Relaxed structures: Pnma HfSi(001) on Fm-3m LiH(100)

3 cells of HfSi(001) on 10 of LiH(100), with [110] along [010]; the film is strained by +3.8% and −0.8% in the plane and −0.6% along its normal. The learned potential PET-MAD placed the film on the substrate, for up to three pairs of terminations. DFT then relaxed up to 6 Å on each side of the interface, with the rest of the substrate held and the rest of the film rigid, and the same atoms of each slab alone.

The interface (90 H, 30 Hf, 90 Li and 30 Si atoms), relaxed in r2SCAN+rVV10:
240
Lattice="-5.6441 5.6441 0 -8.4661 -5.6441 0 0 0 43.2" pbc="T T F"
H -7.055 -4.232 6.688
H -9.877 -1.41 6.688
H -7.055 -1.41 6.688
H -4.233 -1.41 6.688
H -9.877 1.412 6.688
H -7.055 1.412 6.688
H -4.233 1.412 6.688
H -1.411 1.412 6.688
H -7.055 4.234 6.688
H -4.233 4.234 6.688
Li -8.467 -2.823 6.751
Li -5.645 -2.823 6.751
Li -11.289 -0.001 6.751
Li -8.467 -0.001 6.751
Li -5.645 -0.001 6.751
Li -2.823 -0.001 6.751
Li -0.001 -0.001 6.751
Li -8.467 2.821 6.751
Li -5.645 2.821 6.751
Li -2.823 2.821 6.751
H -8.465 -5.643 8.674
Li -7.057 -4.232 8.671
H -11.287 -2.821 8.674
H -8.465 -2.821 8.674
H -5.643 -2.821 8.674
Li -9.879 -1.41 8.671
Li -7.057 -1.41 8.671
Li -4.235 -1.41 8.671
H -11.287 0.001 8.674
H -8.465 0.001 8.674
H -5.643 0.001 8.674
H -2.821 0.001 8.674
Li -9.879 1.412 8.671
Li -7.057 1.412 8.671
Li -4.235 1.412 8.671
Li -1.413 1.412 8.671
H -8.465 2.823 8.674
H -5.643 2.823 8.674
Li -7.057 4.234 8.671
Li -4.235 4.234 8.671
H -7.055 -4.233 10.653
Li -8.466 -2.822 10.653
Li -5.644 -2.822 10.653
H -9.877 -1.411 10.653
H -7.055 -1.411 10.653
H -4.233 -1.411 10.653
Li -11.288 0 10.653
Li -8.466 0 10.653
Li -5.644 0 10.653
Li -2.822 0 10.653
Li 0 0 10.653
H -9.877 1.411 10.653
H -7.055 1.411 10.653
H -4.233 1.411 10.653
H -1.411 1.411 10.653
Li -8.466 2.822 10.653
Li -5.644 2.822 10.653
Li -2.822 2.822 10.653
H -7.055 4.233 10.653
H -4.233 4.233 10.653
Li -7.055 -4.233 12.648
H -8.466 -2.822 12.648
H -5.644 -2.822 12.648
Li -9.877 -1.411 12.648
Li -7.055 -1.411 12.648
Li -4.233 -1.411 12.648
H -11.288 0 12.648
H -8.466 0 12.648
H -5.644 0 12.648
H -2.822 0 12.648
H 0 0 12.648
Li -9.877 1.411 12.648
Li -7.055 1.411 12.648
Li -4.233 1.411 12.648
Li -1.411 1.411 12.648
H -8.466 2.822 12.648
H -5.644 2.822 12.648
H -2.822 2.822 12.648
Li -7.055 4.233 12.648
Li -4.233 4.233 12.648
H -7.055 -4.233 14.644
Li -8.466 -2.822 14.644
Li -5.644 -2.822 14.644
H -9.877 -1.411 14.644
H -7.055 -1.411 14.644
H -4.233 -1.411 14.644
Li -11.288 0 14.644
Li -8.466 0 14.644
Li -5.644 0 14.644
Li -2.822 0 14.644
Li 0 0 14.644
H -9.877 1.411 14.644
H -7.055 1.411 14.644
H -4.233 1.411 14.644
H -1.411 1.411 14.644
Li -8.466 2.822 14.644
Li -5.644 2.822 14.644
Li -2.822 2.822 14.644
H -7.055 4.233 14.644
H -4.233 4.233 14.644
Li -7.055 -4.233 16.639
H -8.466 -2.822 16.639
H -5.644 -2.822 16.639
Li -9.877 -1.411 16.639
Li -7.055 -1.411 16.639
Li -4.233 -1.411 16.639
H -11.288 0 16.639
H -8.466 0 16.639
H -5.644 0 16.639
H -2.822 0 16.639
H 0 0 16.639
Li -9.877 1.411 16.639
Li -7.055 1.411 16.639
Li -4.233 1.411 16.639
Li -1.411 1.411 16.639
H -8.466 2.822 16.639
H -5.644 2.822 16.639
H -2.822 2.822 16.639
Li -7.055 4.233 16.639
Li -4.233 4.233 16.639
H -7.021 -4.241 18.612
Li -11.267 -2.834 18.614
Li -8.456 -2.834 18.601
Li -5.648 -2.812 18.613
H -12.669 -1.427 18.617
H -9.889 -1.412 18.606
H -7.04 -1.402 18.608
H -4.232 -1.396 18.646
Li -11.293 -0.015 18.605
Li -8.473 0.017 18.621
Li -5.662 0.009 18.614
Li -2.78 -0.002 18.624
H -9.904 1.426 18.639
H -7.073 1.421 18.609
H -4.214 1.395 18.621
H -1.404 1.399 18.604
Li -8.466 2.843 18.628
Li -5.658 2.824 18.615
H -7.062 4.224 18.613
Li -5.639 5.615 18.612
H -8.4 -2.852 20.482
H -14.036 -0.047 20.502
H -8.524 0.039 20.54
Li -4.239 1.437 20.512
H -5.609 2.787 20.519
Li -9.721 -4.29 20.617
Li -7.088 -4.269 20.552
Li -9.806 -1.443 20.565
Li -7.134 -1.421 20.59
Li -4.203 -1.326 20.573
H -5.628 0.046 20.619
Li -9.924 1.419 20.594
Li -7.113 1.475 20.616
Li -4.265 4.178 20.594
H -5.636 -2.793 20.709
H -11.344 -0.007 20.741
H -2.792 0.021 20.716
H -2.828 2.764 20.67
H -8.563 2.863 20.665
Li -6.916 4.192 20.722
H -9.753 -1.47 22.341
H -9.521 -4.265 22.474
H -7.109 -1.329 22.474
Li -5.975 0.081 22.464
H -7.316 1.402 22.467
Li -10.875 -2.967 22.568
Li -5.702 -2.538 22.626
H -6.962 4.079 22.619
Li -11.129 -0.31 22.688
Li -2.399 -0.117 22.696
Li -8.511 2.838 22.651
Li -8.531 0.023 22.759
Li -8.402 -2.599 23.034
H -4.254 -0.948 22.984
H -10.202 1.477 23.021
H -3.854 3.821 23.192
H -6.796 -3.939 23.457
Li -8.364 -5.296 23.642
Li -6.223 2.546 23.592
H -5.212 0.987 23.7
Hf -4.446 -0.225 24.972
Hf -11.048 1.567 24.977
Si -9.732 -0.738 25.128
Si -2.215 1.181 25.058
Hf -11.964 -2.083 25.167
Si -8.831 2.99 25.195
Si -6.497 -1.68 26.011
Si -13.079 0.218 26.148
Si -5.532 2.124 26.191
Hf -7.901 0.769 26.306
Hf -6.987 4.533 26.281
Hf -8.874 -2.986 26.351
Si -6.414 -3.701 27.626
Si -5.473 0.039 27.619
Hf -4.123 -2.349 27.671
Hf -10.703 -0.463 27.678
Hf -3.172 1.427 27.657
Si -4.55 3.833 27.696
Hf -7.373 -1.416 28.843
Si -2.172 -0.89 28.817
Si -8.756 0.998 28.833
Hf -8.325 -5.161 28.862
Si -9.707 -2.76 28.851
Hf -6.433 2.338 28.876
Hf -4.575 -0.194 30.218
Hf -11.16 1.688 30.218
Hf -3.635 3.569 30.218
Si -9.783 -0.722 30.283
Si -2.257 1.159 30.283
Si -8.842 3.04 30.283
Si -6.489 -1.664 31.42
Si -13.073 0.218 31.42
Si -5.548 2.099 31.42
Hf -8.809 -3.014 31.484
Hf -7.868 0.748 31.484
Hf -6.927 4.511 31.484
Hf -4.1 -2.348 32.826
Hf -10.685 -0.466 32.826
Hf -3.159 1.415 32.826
Si -6.414 -3.705 32.853
Si -5.473 0.057 32.853
Si -4.532 3.82 32.853
Hf -8.348 -5.169 34.035
Si -9.724 -2.761 34.026
Hf -7.407 -1.407 34.035
Si -2.199 -0.88 34.026
Si -8.784 1.001 34.026
Hf -6.466 2.356 34.035
Hf -4.614 -0.172 35.403
Hf -11.198 1.71 35.403
Hf -3.673 3.591 35.403
Si -9.807 -0.714 35.595
Si -2.282 1.167 35.595
Si -8.866 3.048 35.595
Hf -8.636 -3.075 36.502
Hf -7.695 0.688 36.502
Hf -6.755 4.451 36.502
Si -6.451 -1.662 36.605
Si -13.035 0.219 36.605
Si -5.51 2.1 36.605

The strained slab of Pnma HfSi(001) alone (30 Hf and 30 Si atoms), relaxed in r2SCAN+rVV10:
60
Lattice="-5.6441 5.6441 0 -8.4661 -5.6441 0 0 0 25.6" pbc="T T F"
Si -9.716 -0.733 7.005
Si -2.191 1.149 7.005
Si -8.776 3.03 7.005
Hf -11.891 -2.154 7.129
Hf -4.366 -0.272 7.129
Hf -10.951 1.609 7.129
Si -6.47 -1.679 8.032
Si -13.055 0.202 8.032
Si -5.529 2.083 8.032
Hf -8.84 -3 8.252
Hf -7.899 0.763 8.252
Hf -6.958 4.525 8.252
Si -6.408 -3.721 9.619
Hf -4.1 -2.358 9.612
Hf -10.684 -0.476 9.612
Si -5.467 0.041 9.619
Hf -3.159 1.405 9.612
Si -4.526 3.804 9.619
Hf -8.308 -5.193 10.8
Si -9.681 -2.784 10.785
Hf -7.367 -1.43 10.8
Si -2.155 -0.902 10.785
Si -8.74 0.979 10.785
Hf -6.427 2.333 10.8
Si -9.763 -0.738 12.232
Hf -4.556 -0.209 12.167
Si -2.237 1.144 12.232
Hf -11.14 1.672 12.167
Si -8.822 3.025 12.232
Hf -3.615 3.554 12.167
Hf -8.789 -3.03 13.432
Si -6.469 -1.679 13.369
Si -13.054 0.202 13.369
Hf -7.848 0.733 13.432
Si -5.528 2.084 13.369
Hf -6.907 4.496 13.432
Si -6.394 -3.721 14.801
Hf -4.08 -2.363 14.775
Hf -10.665 -0.482 14.775
Si -5.453 0.042 14.801
Hf -3.139 1.4 14.775
Si -4.512 3.805 14.801
Hf -8.328 -5.185 15.984
Si -9.704 -2.777 15.974
Hf -7.387 -1.422 15.984
Si -2.179 -0.895 15.974
Si -8.764 0.986 15.974
Hf -6.446 2.341 15.984
Hf -4.594 -0.187 17.352
Hf -11.179 1.694 17.352
Hf -3.653 3.575 17.352
Si -9.787 -0.73 17.543
Si -2.262 1.151 17.543
Si -8.847 3.033 17.543
Hf -8.616 -3.09 18.451
Hf -7.675 0.672 18.451
Hf -6.735 4.435 18.451
Si -6.431 -1.678 18.553
Si -13.016 0.204 18.553
Si -5.49 2.085 18.553
